Relaxed structures from a DFT study of the etch step (*N)2(*NH)SiF + HF(g) + NH3(g) → (*N)2SiF2···*NH2 + NH3(g) (HF adding across the Si-N back bond (to *NH), with NH3 as the proton's relay) on β-Si3N4(0001) with 6.0 OH and 6.0 NH per nm²

They can include metastable forms and reference structures, such as a clean host or a free molecule. Learned potentials proposed many of the starting structures, and made any amorphous part.

A slab (F2H39N61O8Si45), relaxed in r2SCAN+rVV10 with the first 60 atoms held:
155
Lattice="13.1581 0 0 -6.5791 11.3953 0 0 0 25" pbc="T T F"
H 10.907 0.976 6
H 6.859 1.361 6
H 1.971 1.461 6
H 4.328 4.775 6
H 0.28 5.159 6
H 8.55 5.26 6
H -2.251 8.573 6
H 6.859 8.958 6
H 1.971 9.058 6
H 4.546 1.866 6.36
H -0.657 2.727 6.36
H 9.269 3.005 6.359
H -2.033 5.664 6.36
H 5.922 6.525 6.36
H 2.689 6.803 6.359
H 4.546 9.463 6.36
H -0.657 10.323 6.36
H -3.89 10.602 6.359
N 8.772 0 7.197
Si 10.487 0.212 7.197
Si 7.731 1.379 7.197
Si 1.52 2.207 7.197
N -0.203 2.392 7.197
N 4.609 2.426 7.197
N 8.752 2.779 7.197
N 2.193 3.798 7.197
Si 3.908 4.011 7.197
Si 1.152 5.177 7.197
Si 8.099 6.006 7.197
N -1.97 6.225 7.197
N 6.376 6.191 7.197
N 2.173 6.577 7.197
N -4.386 7.597 7.197
Si -2.672 7.809 7.197
Si 7.731 8.975 7.197
Si 1.52 9.804 7.197
N -0.203 9.989 7.197
N 4.609 10.023 7.197
N -4.406 10.375 7.197
N 4.386 0 8.649
N 10.985 1.02 8.649
N 1.97 1.372 8.649
N 6.783 1.406 8.649
Si 5.059 1.591 8.649
Si -1.152 2.42 8.649
Si 9.251 3.586 8.649
N -2.193 3.799 8.649
N 4.406 4.818 8.649
N 0.203 5.205 8.649
N 8.549 5.171 8.649
Si -1.52 5.389 8.649
Si 5.427 6.218 8.649
Si 2.672 7.384 8.649
N 4.386 7.597 8.649
N -2.173 8.617 8.649
N 1.97 8.969 8.649
N 6.782 9.003 8.649
Si 5.059 9.188 8.649
Si -1.152 10.017 8.649
Si -3.908 11.183 8.649
Si 10.492 0.195 10.097
Si 7.739 1.39 10.102
Si 1.508 2.215 10.092
N -0.218 2.397 10.098
N 4.618 2.412 10.099
N 8.765 2.791 10.098
N 2.194 3.803 10.118
Si 3.917 3.996 10.099
Si 1.162 5.193 10.097
Si 8.082 6.008 10.099
N -1.965 6.208 10.097
N 6.355 6.192 10.102
N 2.185 6.593 10.102
N -4.385 7.596 10.123
Si -2.664 7.797 10.101
Si 7.739 8.986 10.098
Si 1.501 9.805 10.1
N -0.222 9.99 10.101
N 4.614 10.002 10.102
N -4.401 10.39 10.094
N 2.193 11.394 10.119
N 11.002 0.987 11.548
N 1.951 1.387 11.547
N 0.221 5.23 11.549
N 4.386 0.003 11.619
N 6.804 1.431 11.56
Si 5.081 1.584 11.564
Si -1.169 2.402 11.555
Si 9.246 3.606 11.558
N 4.415 4.784 11.557
N 8.517 5.174 11.552
Si -1.501 5.383 11.556
Si 5.409 6.198 11.566
Si 2.66 7.409 11.566
N -2.158 8.586 11.558
N 1.932 8.975 11.557
N 6.801 9.01 11.552
Si 5.083 9.178 11.563
Si -1.17 10.007 11.566
Si -3.91 11.203 11.551
N -2.191 3.796 11.65
N 4.383 7.594 11.663
N -4.399 10.332 12.925
Si 10.475 0.213 13.014
Si 7.742 1.366 13.025
Si 1.522 2.233 12.983
N -0.175 2.426 12.967
N 4.553 2.423 12.968
N 8.776 2.735 12.964
Si 3.894 3.997 13.023
Si 1.151 5.165 13.016
Si 8.11 6.015 13.019
N -2.029 6.227 12.958
N 6.406 6.219 12.974
N 2.182 6.534 12.974
Si -2.69 7.813 13.021
Si 7.749 8.974 13.012
Si 1.518 9.824 13.023
N -0.185 10.031 12.98
N 4.577 10.031 12.976
N 8.78 -0.001 13.134
N 2.188 3.8 13.149
N 8.768 7.595 13.162
H 9.547 2.644 13.625
H -0.474 3.155 13.615
H -2.494 5.603 13.617
H 2.956 6.436 13.63
H 6.098 6.933 13.633
H 4.091 9.411 13.625
H 4.233 1.767 13.687
H -3.781 10.527 13.707
H -0.533 10.712 13.661
H 11.857 1.4 14.219
H 8.446 4.225 14.231
H 5.265 5.18 14.247
H -0.574 5.758 14.22
H 1.86 8.038 14.24
H 6.035 9.588 14.212
O 10.944 1.082 14.316
F 1.936 1.394 14.27
O 4.349 4.869 14.327
O 0.16 5.127 14.314
O 8.625 5.176 14.323
H -1.335 9.025 14.259
O 2.048 8.987 14.323
O 6.786 8.98 14.34
O 6.848 1.325 14.377
H 6.048 1.861 14.399
O -2.202 8.598 14.365
F 4.341 0.169 14.818
H -2.914 11.079 15.472
H -4.748 10.33 15.931
H -3.451 9.335 16.047
N -3.778 10.282 16.226
H -3.741 10.461 17.222

A slab (F2H39N61O8Si45), relaxed in r2SCAN+rVV10 with the first 60 atoms held:
155
Lattice="13.1581 0 0 -6.5791 11.3953 0 0 0 25" pbc="T T F"
H 10.907 0.976 6
H 6.859 1.361 6
H 1.971 1.461 6
H 4.328 4.775 6
H 0.28 5.159 6
H 8.55 5.26 6
H -2.251 8.573 6
H 6.859 8.958 6
H 1.971 9.058 6
H 4.546 1.866 6.36
H -0.657 2.727 6.36
H 9.269 3.005 6.359
H -2.033 5.664 6.36
H 5.922 6.525 6.36
H 2.689 6.803 6.359
H 4.546 9.463 6.36
H -0.657 10.323 6.36
H -3.89 10.602 6.359
N 8.772 0 7.197
Si 10.487 0.212 7.197
Si 7.731 1.379 7.197
Si 1.52 2.207 7.197
N -0.203 2.392 7.197
N 4.609 2.426 7.197
N 8.752 2.779 7.197
N 2.193 3.798 7.197
Si 3.908 4.011 7.197
Si 1.152 5.177 7.197
Si 8.099 6.006 7.197
N -1.97 6.225 7.197
N 6.376 6.191 7.197
N 2.173 6.577 7.197
N -4.386 7.597 7.197
Si -2.672 7.809 7.197
Si 7.731 8.975 7.197
Si 1.52 9.804 7.197
N -0.203 9.989 7.197
N 4.609 10.023 7.197
N -4.406 10.375 7.197
N 4.386 0 8.649
N 10.985 1.02 8.649
N 1.97 1.372 8.649
N 6.783 1.406 8.649
Si 5.059 1.591 8.649
Si -1.152 2.42 8.649
Si 9.251 3.586 8.649
N -2.193 3.799 8.649
N 4.406 4.818 8.649
N 0.203 5.205 8.649
N 8.549 5.171 8.649
Si -1.52 5.389 8.649
Si 5.427 6.218 8.649
Si 2.672 7.384 8.649
N 4.386 7.597 8.649
N -2.173 8.617 8.649
N 1.97 8.969 8.649
N 6.782 9.003 8.649
Si 5.059 9.188 8.649
Si -1.152 10.017 8.649
Si -3.908 11.183 8.649
Si 10.495 0.196 10.097
Si 7.742 1.385 10.099
Si 1.507 2.213 10.091
N -0.22 2.397 10.103
N 4.614 2.416 10.099
N 8.764 2.791 10.104
N 2.187 3.802 10.117
Si 3.908 4.002 10.091
Si 1.157 5.193 10.097
Si 8.087 6.007 10.1
N -1.969 6.204 10.1
N 6.359 6.19 10.099
N 2.182 6.592 10.098
N -4.384 7.596 10.117
Si -2.665 7.797 10.1
Si 7.74 8.985 10.098
Si 1.503 9.807 10.096
N -0.221 9.994 10.099
N 4.616 10.005 10.1
N -4.397 10.392 10.102
N 2.197 11.393 10.111
N 11.001 0.992 11.548
N 1.967 1.391 11.545
N 6.803 1.401 11.547
N 4.379 4.825 11.531
N 0.211 5.228 11.548
N 1.942 8.972 11.544
N 6.798 9.003 11.543
Si 5.086 1.594 11.561
Si -1.164 2.4 11.568
Si 9.233 3.598 11.577
N 8.53 5.176 11.552
Si -1.514 5.385 11.566
Si 5.415 6.208 11.561
Si 2.667 7.408 11.557
N -2.162 8.594 11.55
Si 5.084 9.184 11.563
Si -1.166 10.006 11.565
Si -3.91 11.198 11.569
N 4.389 0.007 11.662
N 10.962 3.79 11.681
N 4.385 7.6 11.664
N 4.584 2.498 12.926
N -4.443 10.342 12.943
Si 10.471 0.217 13.011
Si 7.719 1.345 13.024
Si 1.552 2.241 12.974
N -0.15 2.405 12.978
N 8.728 2.732 12.982
Si 3.888 4.041 12.99
Si 1.139 5.177 13.01
Si 8.112 6.017 13.018
N -2.017 6.246 12.971
N 6.41 6.192 12.963
N 2.17 6.546 12.969
Si -2.695 7.832 13.023
Si 7.728 8.958 13.016
Si 1.539 9.814 13.011
N -0.165 10.011 12.969
N 4.579 10.042 12.969
N 2.186 3.819 13.145
N 8.769 7.597 13.139
N 2.201 11.388 13.118
H -0.456 3.127 13.631
H -2.495 5.627 13.627
H 2.945 6.453 13.623
H 4.121 9.42 13.634
H -0.479 10.707 13.644
H 9.481 2.675 13.665
H 6.075 6.851 13.663
H 4.689 1.974 13.785
H -3.874 10.502 13.767
H 11.85 1.376 14.246
H -0.579 5.752 14.231
H 1.867 8.034 14.228
H -1.301 8.979 14.248
O 10.928 1.086 14.318
O 6.73 1.228 14.307
F 2.042 1.427 14.271
O 4.28 4.91 14.325
O 0.167 5.133 14.323
O 8.642 5.217 14.341
O -2.216 8.667 14.338
O 6.755 8.907 14.327
O 2.06 8.982 14.318
H 6.047 9.568 14.268
H 8.338 4.301 14.384
H 5.234 5.022 14.444
H 6.543 2.01 14.879
F 6.075 3.211 15.796
H 3.222 2.234 15.965
H 5.05 3.067 16.107
H 3.327 3.85 16.158
N 3.735 2.966 16.449
H 3.591 2.847 17.445

A slab (F2H39N61O8Si45), relaxed in r2SCAN+rVV10 with the first 60 atoms held:
155
Lattice="13.1581 0 0 -6.5791 11.3953 0 0 0 25" pbc="T T F"
H 10.907 0.976 6
H 6.859 1.361 6
H 1.971 1.461 6
H 4.328 4.775 6
H 0.28 5.159 6
H 8.55 5.26 6
H -2.251 8.573 6
H 6.859 8.958 6
H 1.971 9.058 6
H 4.546 1.866 6.36
H -0.657 2.727 6.36
H 9.269 3.005 6.359
H -2.033 5.664 6.36
H 5.922 6.525 6.36
H 2.689 6.803 6.359
H 4.546 9.463 6.36
H -0.657 10.323 6.36
H -3.89 10.602 6.359
N 8.772 0 7.197
Si 10.487 0.212 7.197
Si 7.731 1.379 7.197
Si 1.52 2.207 7.197
N -0.203 2.392 7.197
N 4.609 2.426 7.197
N 8.752 2.779 7.197
N 2.193 3.798 7.197
Si 3.908 4.011 7.197
Si 1.152 5.177 7.197
Si 8.099 6.006 7.197
N -1.97 6.225 7.197
N 6.376 6.191 7.197
N 2.173 6.577 7.197
N -4.386 7.597 7.197
Si -2.672 7.809 7.197
Si 7.731 8.975 7.197
Si 1.52 9.804 7.197
N -0.203 9.989 7.197
N 4.609 10.023 7.197
N -4.406 10.375 7.197
N 4.386 0 8.649
N 10.985 1.02 8.649
N 1.97 1.372 8.649
N 6.783 1.406 8.649
Si 5.059 1.591 8.649
Si -1.152 2.42 8.649
Si 9.251 3.586 8.649
N -2.193 3.799 8.649
N 4.406 4.818 8.649
N 0.203 5.205 8.649
N 8.549 5.171 8.649
Si -1.52 5.389 8.649
Si 5.427 6.218 8.649
Si 2.672 7.384 8.649
N 4.386 7.597 8.649
N -2.173 8.617 8.649
N 1.97 8.969 8.649
N 6.782 9.003 8.649
Si 5.059 9.188 8.649
Si -1.152 10.017 8.649
Si -3.908 11.183 8.649
Si 10.489 0.2 10.102
Si 7.738 1.388 10.095
Si 1.509 2.215 10.092
N -0.219 2.391 10.103
N 4.613 2.413 10.096
N 8.764 2.789 10.097
N 2.193 3.805 10.119
Si 3.913 4.001 10.098
Si 1.161 5.194 10.099
Si 8.084 6.006 10.098
N -1.967 6.205 10.097
N 6.359 6.192 10.1
N 2.191 6.59 10.098
N -4.384 7.594 10.121
Si -2.665 7.795 10.099
Si 7.739 8.984 10.099
Si 1.502 9.806 10.096
N -0.224 9.993 10.102
N 4.618 10.009 10.103
N -4.398 10.389 10.101
N 2.19 11.394 10.111
N 1.985 1.4 11.538
N 6.793 1.43 11.543
N 8.522 5.168 11.55
N 1.939 8.967 11.543
N 6.8 8.997 11.547
N 10.977 1 11.557
Si 5.073 1.588 11.557
Si -1.159 2.392 11.574
Si 9.248 3.597 11.558
N 4.416 4.797 11.55
N 0.22 5.234 11.55
Si -1.501 5.377 11.555
Si 5.416 6.209 11.564
Si 2.671 7.404 11.559
N -2.164 8.59 11.552
Si 5.085 9.193 11.571
Si -1.171 10.003 11.566
Si -3.918 11.202 11.566
N 4.384 0.003 11.662
N 10.967 3.79 11.664
N 4.39 7.604 11.667
N -0.144 2.379 12.948
N -4.438 10.334 12.937
Si 10.467 0.23 13.033
Si 7.726 1.351 13.005
Si 1.535 2.232 12.98
N 4.565 2.453 12.963
N 8.748 2.737 12.972
Si 3.887 4.03 13.018
Si 1.144 5.17 13.024
Si 8.115 6.012 13.013
N -2.026 6.236 12.957
N 6.411 6.212 12.977
N 2.194 6.529 12.96
Si -2.693 7.828 13.022
Si 7.732 8.958 13.018
Si 1.531 9.81 13.007
N -0.175 10.006 12.973
N 4.585 10.058 12.981
N 2.181 11.387 13.104
N 2.188 3.81 13.161
N 8.77 7.588 13.159
H 4.155 1.824 13.648
H 9.535 2.588 13.607
H -2.523 5.601 13.579
H 2.963 6.442 13.624
H 6.116 6.942 13.627
H -0.478 10.718 13.637
H 4.137 9.433 13.651
H -0.522 2.821 13.786
H -3.929 10.553 13.785
H 8.472 4.182 14.121
H -0.605 5.828 14.082
F 2.073 1.394 14.23
H 5.27 5.211 14.225
H 1.876 8.031 14.23
H -1.293 8.975 14.238
O 6.752 1.318 14.317
H 6.05 1.983 14.26
O 4.359 4.888 14.324
O 8.638 5.133 14.303
O 0.149 5.246 14.312
O -2.195 8.63 14.348
O 6.762 8.9 14.331
O 2.057 8.982 14.313
H 6.075 9.583 14.3
O 10.738 1.102 14.364
H 11.545 1.464 14.771
F -0.806 2.64 15.681
H 10.226 4.84 15.803
H -1.397 3.468 15.968
H -1.473 5.375 16.344
N -2.123 4.596 16.372
H -2.444 4.497 17.328

A slab (F2H36N60O8Si45), relaxed in r2SCAN+rVV10 with the first 60 atoms held:
151
Lattice="13.1581 0 0 -6.5791 11.3953 0 0 0 25" pbc="T T F"
H 10.907 0.976 6
H 6.859 1.361 6
H 1.971 1.461 6
H 4.328 4.775 6
H 0.28 5.159 6
H 8.55 5.26 6
H -2.251 8.573 6
H 6.859 8.958 6
H 1.971 9.058 6
H 4.546 1.866 6.36
H -0.657 2.727 6.36
H 9.269 3.005 6.359
H -2.033 5.664 6.36
H 5.922 6.525 6.36
H 2.689 6.803 6.359
H 4.546 9.463 6.36
H -0.657 10.323 6.36
H -3.89 10.602 6.359
N 8.772 0 7.197
Si 10.487 0.212 7.197
Si 7.731 1.379 7.197
Si 1.52 2.207 7.197
N -0.203 2.392 7.197
N 4.609 2.426 7.197
N 8.752 2.779 7.197
N 2.193 3.798 7.197
Si 3.908 4.011 7.197
Si 1.152 5.177 7.197
Si 8.099 6.006 7.197
N -1.97 6.225 7.197
N 6.376 6.191 7.197
N 2.173 6.577 7.197
N -4.386 7.597 7.197
Si -2.672 7.809 7.197
Si 7.731 8.975 7.197
Si 1.52 9.804 7.197
N -0.203 9.989 7.197
N 4.609 10.023 7.197
N -4.406 10.375 7.197
N 4.386 0 8.649
N 10.985 1.02 8.649
N 1.97 1.372 8.649
N 6.783 1.406 8.649
Si 5.059 1.591 8.649
Si -1.152 2.42 8.649
Si 9.251 3.586 8.649
N -2.193 3.799 8.649
N 4.406 4.818 8.649
N 0.203 5.205 8.649
N 8.549 5.171 8.649
Si -1.52 5.389 8.649
Si 5.427 6.218 8.649
Si 2.672 7.384 8.649
N 4.386 7.597 8.649
N -2.173 8.617 8.649
N 1.97 8.969 8.649
N 6.782 9.003 8.649
Si 5.059 9.188 8.649
Si -1.152 10.017 8.649
Si -3.908 11.183 8.649
Si 10.504 0.192 10.099
Si 7.748 1.376 10.088
Si 1.515 2.19 10.139
N -0.22 2.405 10.103
N 4.623 2.42 10.09
N 8.763 2.783 10.09
N 2.189 3.786 10.123
Si 3.906 4 10.096
Si 1.159 5.175 10.096
Si 8.072 6.011 10.097
N -1.963 6.218 10.089
N 6.346 6.189 10.105
N 2.178 6.583 10.096
N 8.771 7.593 10.117
Si -2.668 7.804 10.099
Si 7.742 8.986 10.099
Si 1.503 9.797 10.101
N -0.219 9.994 10.1
N 4.627 10.006 10.107
N -4.384 10.38 10.095
N 2.209 11.385 10.125
N 6.819 1.4 11.533
Si 5.103 1.603 11.545
Si -1.213 2.454 11.505
Si 9.21 3.613 11.547
N 4.361 4.81 11.548
N 0.209 5.19 11.546
N 8.488 5.171 11.548
Si -1.511 5.408 11.549
N -2.157 8.59 11.549
N 6.806 9 11.55
N 4.4 0.023 11.642
N 11.01 1.006 11.568
N 1.912 1.345 11.601
N 10.926 3.827 11.617
Si 5.395 6.192 11.57
Si 2.663 7.384 11.563
N 1.933 8.954 11.551
Si 5.095 9.174 11.569
Si -1.173 10.01 11.564
Si -3.901 11.188 11.566
N 4.38 7.598 11.668
N 4.694 2.511 12.934
N 8.755 2.719 12.947
N -4.33 10.255 12.913
Si 10.453 0.198 12.995
Si 7.73 1.344 13.002
N -0.269 2.59 13.005
Si 3.839 3.989 13.008
Si 1.169 5.103 13.006
Si 8.091 6.004 13.022
N -2.025 6.246 12.956
N 6.387 6.201 12.981
N 2.184 6.485 12.958
Si -2.705 7.834 13.025
Si 7.754 8.955 13.017
Si 1.521 9.79 13.014
N -0.176 10.01 12.972
N 4.568 10.04 12.968
N 8.76 7.569 13.148
N 2.186 11.372 13.142
Si 1.531 1.984 13.205
N 2.134 3.69 13.172
H -0.422 3.515 13.421
H 4.276 1.879 13.614
H 9.512 2.676 13.624
H -2.494 5.624 13.614
H 2.952 6.401 13.625
H 6.079 6.913 13.643
H 4.138 9.404 13.637
H -0.49 10.705 13.648
H -0.764 1.974 13.666
H -3.905 10.551 13.784
F 0.684 0.755 13.977
F 2.753 1.496 14.225
H 8.389 4.216 14.25
H -0.564 5.778 14.172
O 10.943 1.139 14.267
O 6.783 1.317 14.33
H 6.084 1.989 14.278
O 4.27 4.881 14.315
O 0.141 5.115 14.285
H 5.193 5.174 14.252
O 8.617 5.156 14.318
H 1.863 8.017 14.263
H -1.302 8.95 14.275
O 6.786 8.945 14.332
O 2.054 8.966 14.321
H 6.177 9.696 14.33
O -2.211 8.626 14.356
H 10.788 0.797 15.151

A slab (F2H36N60O8Si45), relaxed in r2SCAN+rVV10 with the first 60 atoms held:
151
Lattice="13.1581 0 0 -6.5791 11.3953 0 0 0 25" pbc="T T F"
H 10.907 0.976 6
H 6.859 1.361 6
H 1.971 1.461 6
H 4.328 4.775 6
H 0.28 5.159 6
H 8.55 5.26 6
H -2.251 8.573 6
H 6.859 8.958 6
H 1.971 9.058 6
H 4.546 1.866 6.36
H -0.657 2.727 6.36
H 9.269 3.005 6.359
H -2.033 5.664 6.36
H 5.922 6.525 6.36
H 2.689 6.803 6.359
H 4.546 9.463 6.36
H -0.657 10.323 6.36
H -3.89 10.602 6.359
N 8.772 0 7.197
Si 10.487 0.212 7.197
Si 7.731 1.379 7.197
Si 1.52 2.207 7.197
N -0.203 2.392 7.197
N 4.609 2.426 7.197
N 8.752 2.779 7.197
N 2.193 3.798 7.197
Si 3.908 4.011 7.197
Si 1.152 5.177 7.197
Si 8.099 6.006 7.197
N -1.97 6.225 7.197
N 6.376 6.191 7.197
N 2.173 6.577 7.197
N -4.386 7.597 7.197
Si -2.672 7.809 7.197
Si 7.731 8.975 7.197
Si 1.52 9.804 7.197
N -0.203 9.989 7.197
N 4.609 10.023 7.197
N -4.406 10.375 7.197
N 4.386 0 8.649
N 10.985 1.02 8.649
N 1.97 1.372 8.649
N 6.783 1.406 8.649
Si 5.059 1.591 8.649
Si -1.152 2.42 8.649
Si 9.251 3.586 8.649
N -2.193 3.799 8.649
N 4.406 4.818 8.649
N 0.203 5.205 8.649
N 8.549 5.171 8.649
Si -1.52 5.389 8.649
Si 5.427 6.218 8.649
Si 2.672 7.384 8.649
N 4.386 7.597 8.649
N -2.173 8.617 8.649
N 1.97 8.969 8.649
N 6.782 9.003 8.649
Si 5.059 9.188 8.649
Si -1.152 10.017 8.649
Si -3.908 11.183 8.649
Si 10.503 0.192 10.099
Si 7.748 1.377 10.088
Si 1.514 2.19 10.14
N -0.219 2.408 10.098
N 4.623 2.418 10.092
N 8.764 2.783 10.092
N 2.189 3.784 10.124
Si 3.907 3.999 10.097
Si 1.16 5.175 10.095
Si 8.073 6.011 10.098
N -1.962 6.22 10.089
N 6.347 6.187 10.105
N 2.179 6.583 10.095
N 8.771 7.594 10.117
Si -2.668 7.805 10.099
Si 7.743 8.987 10.098
Si 1.503 9.798 10.1
N -0.219 9.996 10.1
N 4.626 10.005 10.107
N -4.384 10.382 10.097
N 2.208 11.386 10.12
N 6.822 1.405 11.537
Si 5.105 1.604 11.549
Si -1.217 2.455 11.493
Si 9.213 3.613 11.55
N 4.361 4.807 11.549
N 0.211 5.194 11.545
N 8.491 5.171 11.55
Si -1.509 5.41 11.548
N -2.156 8.592 11.549
N 1.939 8.956 11.549
N 6.806 9 11.548
N 4.398 0.023 11.646
N 11.015 1.003 11.566
N 1.899 1.343 11.606
N 10.927 3.831 11.611
Si 5.396 6.188 11.571
Si 2.663 7.384 11.561
Si 5.095 9.17 11.566
Si -1.171 10.012 11.565
Si -3.905 11.189 11.571
N 4.381 7.594 11.667
N 4.689 2.508 12.938
N -4.345 10.262 12.92
Si 10.472 0.195 13.007
Si 7.741 1.343 13.004
N -0.273 2.608 12.989
N 8.769 2.714 12.95
Si 3.837 3.987 13.01
Si 1.17 5.107 13.006
Si 8.093 6.004 13.023
N -2.021 6.248 12.956
N 6.389 6.196 12.981
N 2.186 6.487 12.957
Si -2.701 7.835 13.024
Si 7.751 8.95 13.017
Si 1.529 9.797 13.011
N -0.168 10.014 12.97
N 4.579 10.028 12.978
N 8.764 7.57 13.146
N 2.201 11.376 13.13
Si 1.516 1.989 13.207
N 2.13 3.69 13.175
H -0.417 3.539 13.393
H 4.269 1.875 13.616
H -0.81 2.017 13.638
H -2.49 5.627 13.615
H 2.953 6.404 13.624
H 6.083 6.908 13.644
H 4.096 9.397 13.619
H 9.496 2.714 13.66
H -0.485 10.703 13.651
H -3.908 10.548 13.789
F 0.648 0.779 14.009
F 2.737 1.483 14.216
H -0.566 5.781 14.169
H 6.078 9.593 14.247
O 10.975 1.075 14.314
O 6.79 1.313 14.329
H 6.09 1.983 14.28
H 8.362 4.24 14.305
O 4.263 4.88 14.317
O 0.141 5.119 14.284
H 5.188 5.168 14.265
O 8.622 5.17 14.325
H 1.867 8.022 14.262
H -1.3 8.944 14.288
O 6.771 8.92 14.321
O 2.067 8.97 14.314
O -2.213 8.631 14.355
H 11.606 0.642 14.899

A slab (F2H36N60O8Si45), relaxed in r2SCAN+rVV10 with the first 60 atoms held:
151
Lattice="13.1581 0 0 -6.5791 11.3953 0 0 0 25" pbc="T T F"
H 10.907 0.976 6
H 6.859 1.361 6
H 1.971 1.461 6
H 4.328 4.775 6
H 0.28 5.159 6
H 8.55 5.26 6
H -2.251 8.573 6
H 6.859 8.958 6
H 1.971 9.058 6
H 4.546 1.866 6.36
H -0.657 2.727 6.36
H 9.269 3.005 6.359
H -2.033 5.664 6.36
H 5.922 6.525 6.36
H 2.689 6.803 6.359
H 4.546 9.463 6.36
H -0.657 10.323 6.36
H -3.89 10.602 6.359
N 8.772 0 7.197
Si 10.487 0.212 7.197
Si 7.731 1.379 7.197
Si 1.52 2.207 7.197
N -0.203 2.392 7.197
N 4.609 2.426 7.197
N 8.752 2.779 7.197
N 2.193 3.798 7.197
Si 3.908 4.011 7.197
Si 1.152 5.177 7.197
Si 8.099 6.006 7.197
N -1.97 6.225 7.197
N 6.376 6.191 7.197
N 2.173 6.577 7.197
N -4.386 7.597 7.197
Si -2.672 7.809 7.197
Si 7.731 8.975 7.197
Si 1.52 9.804 7.197
N -0.203 9.989 7.197
N 4.609 10.023 7.197
N -4.406 10.375 7.197
N 4.386 0 8.649
N 10.985 1.02 8.649
N 1.97 1.372 8.649
N 6.783 1.406 8.649
Si 5.059 1.591 8.649
Si -1.152 2.42 8.649
Si 9.251 3.586 8.649
N -2.193 3.799 8.649
N 4.406 4.818 8.649
N 0.203 5.205 8.649
N 8.549 5.171 8.649
Si -1.52 5.389 8.649
Si 5.427 6.218 8.649
Si 2.672 7.384 8.649
N 4.386 7.597 8.649
N -2.173 8.617 8.649
N 1.97 8.969 8.649
N 6.782 9.003 8.649
Si 5.059 9.188 8.649
Si -1.152 10.017 8.649
Si -3.908 11.183 8.649
Si 10.499 0.194 10.097
Si 7.75 1.374 10.088
Si 1.51 2.188 10.142
N -0.22 2.409 10.092
N 4.623 2.419 10.092
N 8.762 2.785 10.092
N 2.189 3.782 10.129
Si 3.906 3.999 10.096
Si 1.162 5.175 10.096
Si 8.076 6.011 10.095
N -1.955 6.223 10.092
N 6.351 6.186 10.101
N 2.178 6.583 10.096
N -4.382 7.594 10.118
Si -2.664 7.807 10.101
Si 7.744 8.984 10.1
Si 1.503 9.796 10.103
N -0.22 9.997 10.1
N 4.628 10.008 10.104
N -4.388 10.384 10.103
N 2.207 11.383 10.116
N 6.827 1.4 11.536
Si 5.113 1.61 11.549
Si -1.221 2.454 11.484
Si 9.217 3.614 11.549
N 4.358 4.814 11.544
N 8.497 5.174 11.547
N 10.995 1.017 11.556
N 1.886 1.343 11.614
N 10.929 3.835 11.611
N 0.219 5.187 11.551
Si -1.501 5.41 11.55
Si 5.396 6.191 11.559
Si 2.665 7.387 11.564
N -2.159 8.602 11.551
N 1.938 8.956 11.553
N 6.803 8.977 11.552
Si 5.088 9.171 11.561
Si -1.166 10.022 11.569
Si -3.909 11.196 11.577
N 4.394 0.03 11.656
N 4.383 7.591 11.657
N 4.734 2.539 12.932
N 4.594 10.053 12.929
N -4.386 10.286 12.935
Si 10.481 0.191 13.005
Si 7.746 1.346 13.006
N -0.26 2.589 12.96
N 8.768 2.726 12.956
Si 3.857 4 13.012
Si 1.178 5.101 13.014
Si 8.099 6.009 13.014
N 6.393 6.197 12.97
N -2.012 6.253 12.958
N 2.188 6.482 12.958
Si -2.692 7.839 13.022
Si 7.739 8.953 13.009
Si 1.547 9.799 13.023
N -0.158 10.022 12.968
N 2.207 11.386 13.134
Si 1.553 2 13.227
N 2.152 3.689 13.206
N 8.771 7.578 13.152
H -0.412 3.509 13.387
H 4.328 1.903 13.616
H -0.785 1.99 13.61
H -2.479 5.631 13.617
H 2.949 6.423 13.635
H 6.072 6.912 13.62
H -0.471 10.718 13.645
H 9.507 2.71 13.654
H 4.535 9.49 13.769
H -3.913 10.557 13.789
F 2.843 1.407 14.111
F 0.707 0.943 14.227
H 5.215 5.181 14.24
H -0.554 5.773 14.179
O 11.008 1.032 14.325
O 6.796 1.321 14.332
H 6.11 2.005 14.282
H 8.379 4.241 14.282
O 4.291 4.894 14.316
O 0.147 5.106 14.29
O 8.614 5.18 14.327
H 1.833 8.027 14.282
O 6.72 8.915 14.309
H -1.307 8.978 14.273
O 2.036 8.972 14.338
O -2.214 8.646 14.352
H 11.735 0.616 14.805
H 7.162 8.663 15.125
